Relaxed surfaces of AlGaN2 (P-4m2)

Miller indices refer to the conventional cell with roughly a = 3.1 Å, c = 4.4 Å. A slab's termination, or an adsorbate's site, needn't be the most stable one. Unless it was free, the lattice is the bulk crystal's, which may come from another functional.

A (100) slab (5 Al, 5 Ga and 10 N atoms), relaxed in r2SCAN with the first 8 atoms held:
20
Lattice="3.1386 0 0 0 4.4226 0 0 0 28.0638" pbc="T T F"
Ga 1.569 2.211 11.678
N 0 3.365 11.678
Al 0 0 13.247
N 1.569 1.057 13.247
Ga 1.569 2.211 14.817
N 0 3.365 14.817
Al 0 0 16.386
N 1.569 1.057 16.386
N 1.569 1.036 6.956
Al 0 0.213 7.173
Ga 1.569 2.225 8.486
N 0 3.36 8.535
Al 0 0.007 10.123
N 1.569 1.067 10.103
Ga 1.569 2.216 17.944
N 0 3.37 17.953
N 1.569 1.039 19.535
Al 0 0.003 19.563
Ga 1.569 2.399 20.897
N 0 3.327 21.071

A (112) slab (7 Al, 7 Ga and 14 N atoms), relaxed in r2SCAN:
28
Lattice="4.4387 0 0 0 6.2659 0 0 0 23.407" pbc="T T F"
N 1.137 3.159 7.04
N 1.192 6.225 6.971
Ga 2.032 1.568 7.195
Al 2.056 4.68 7.208
Al 0.016 3.117 8.526
N 3.372 4.656 8.521
Ga 0.02 6.26 8.517
N 3.362 1.587 8.599
Al 2.241 1.548 10.15
N 1.128 3.081 10.098
Ga 2.238 4.684 10.147
N 1.128 0.018 10.167
N 3.356 1.511 11.673
Ga 0.03 3.11 11.704
N 3.356 4.709 11.734
Al 0.027 6.243 11.704
N 1.128 6.203 13.24
Ga 2.238 1.536 13.26
N 1.128 3.139 13.309
Al 2.241 4.672 13.257
N 3.362 4.634 14.809
N 3.372 1.564 14.886
Al 0.016 3.103 14.881
Ga 0.02 6.227 14.89
Al 2.056 1.54 16.199
Ga 2.032 4.652 16.212
N 1.137 3.062 16.367
N 1.192 6.262 16.436
